Relaxed surfaces of Au2Hg3 (P4132)

Miller indices refer to the conventional cell with roughly a = 7.5 Å. A slab's termination, or an adsorbate's site, needn't be the most stable one. Unless it was free, the lattice is the bulk crystal's, which may come from another functional.

A (210) slab (32 Au and 48 Hg atoms), relaxed in r2SCAN with the first 30 atoms held:
80
Lattice="7.4761 0 0 0 16.717 0 0 0 27.5697" pbc="T T F"
Hg 6.088 0.621 11.265
Hg 3.257 2.52 11.898
Hg 6.542 11.893 11.898
Hg 0.481 15.057 11.898
Au 3.467 16.354 11.992
Au 7.205 8.722 12.234
Hg 6.995 5.839 12.328
Hg 4.219 10.018 12.328
Hg 2.804 13.183 12.328
Hg 2.35 7.738 12.961
Hg 0.935 1.051 13.14
Au 5.878 2.871 13.07
Au 1.598 10.745 13.312
Au 4.009 5.136 13.422
Hg 1.388 3.964 13.773
Hg 5.126 14.424 13.797
Au 0.271 13.253 14.148
Au 5.336 7.644 14.258
Hg 4.673 0.621 14.43
Au 2.14 15.518 14.5
Hg 6.088 10.651 14.609
Hg 6.542 5.206 15.242
Hg 0.481 8.37 15.242
Hg 3.257 12.55 15.242
Au 3.467 9.667 15.335
Au 7.205 2.035 15.578
Hg 4.219 3.331 15.671
Hg 2.804 6.496 15.671
Hg 6.995 15.869 15.671
Hg 2.35 1.051 16.304
Hg 4.541 7.296 7.084
Hg 6.272 13.124 7.303
Hg 6.927 4.995 7.501
Hg 1.79 8.788 7.525
Hg 4.336 10.396 7.584
Au 4.201 4.522 7.74
Hg 5.464 2.071 7.871
Au 7.17 10.638 8.162
Au 1.926 5.982 8.382
Au 2.01 12.095 8.435
Hg 3.71 14.2 8.362
Hg 1.928 3.181 8.553
Au 5.698 16.036 8.631
Hg 0.819 14.747 8.792
Au 0.395 0.94 8.928
Hg 3.09 0.374 9.196
Hg 7.316 7.29 9.584
Au 5.541 9.34 9.978
Au 4.254 11.918 10.191
Hg 3.657 7.364 10.258
Hg 5.188 4.449 10.425
Hg 1.349 10.382 10.509
Au 0.288 3.044 10.933
Au 5.298 14.423 10.994
Au 2.136 5.19 11.206
Au 5.874 13.199 16.364
Au 1.56 3.966 16.575
Au 4.026 15.344 16.636
Hg 5.087 8.007 17.06
Hg 1.45 13.94 17.145
Hg 7.395 11.024 17.312
Au 0.516 6.47 17.379
Au 1.803 9.049 17.592
Hg 3.578 11.099 17.985
Hg 6.828 1.297 18.374
Au 4.133 0.732 18.642
Hg 4.557 3.642 18.778
Au 1.96 2.353 18.939
Hg 5.666 15.207 19.017
Au 5.748 6.294 19.134
Hg 7.448 4.189 19.208
Au 5.664 12.407 19.188
Au 3.432 7.751 19.408
Hg 1.726 16.318 19.698
Au 0.463 13.867 19.829
Hg 0.598 7.993 19.985
Hg 5.528 9.601 20.045
Hg 3.189 13.394 20.069
Hg 2.534 5.265 20.266
Hg 0.803 11.092 20.486

A (100) slab (16 Au and 24 Hg atoms), relaxed in r2SCAN with the first 17 atoms held:
40
Lattice="7.4761 0 0 0 7.4761 0 0 0 28.7183" pbc="T T F"
Hg 2.804 6.088 11.302
Au 4.009 3.467 11.512
Au 0.271 0.271 12.053
Hg 6.542 5.126 12.263
Hg 1.388 3.257 12.717
Hg 3.257 0.935 13.171
Au 5.878 2.14 13.381
Au 1.598 5.878 13.922
Hg 4.219 4.673 14.132
Hg 6.088 6.995 14.586
Hg 0.935 1.388 15.04
Au 7.205 4.009 15.25
Au 3.467 7.205 15.791
Hg 4.673 2.35 16.001
Hg 2.35 4.219 16.455
Hg 0.481 6.542 16.909
Au 5.336 5.336 17.119
Hg 6.628 0.445 6.719
Hg 4.535 5.787 6.697
Hg 0.767 2.484 7.958
Hg 4.151 1.823 8.063
Hg 0.444 5.65 8.408
Au 5.667 4.065 8.638
Au 2.836 7.003 8.674
Au 2.8 4.176 9.071
Hg 5.584 6.816 9.974
Au 2.084 1.649 10.429
Hg 6.451 2.202 10.532
Au 1.921 1.418 17.751
Hg 7.208 3.256 18.022
Au 3.799 3.345 18.622
Hg 3.13 6.41 18.576
Hg 5.953 0.002 18.931
Au 5.801 2.57 20.332
Au 0.624 1.14 20.459
Hg 3.385 1.352 20.86
Hg 0.962 3.84 21.012
Au 2.027 6.357 21.131
Hg 4.332 4.817 21.168
Hg 6.699 6.329 21.734
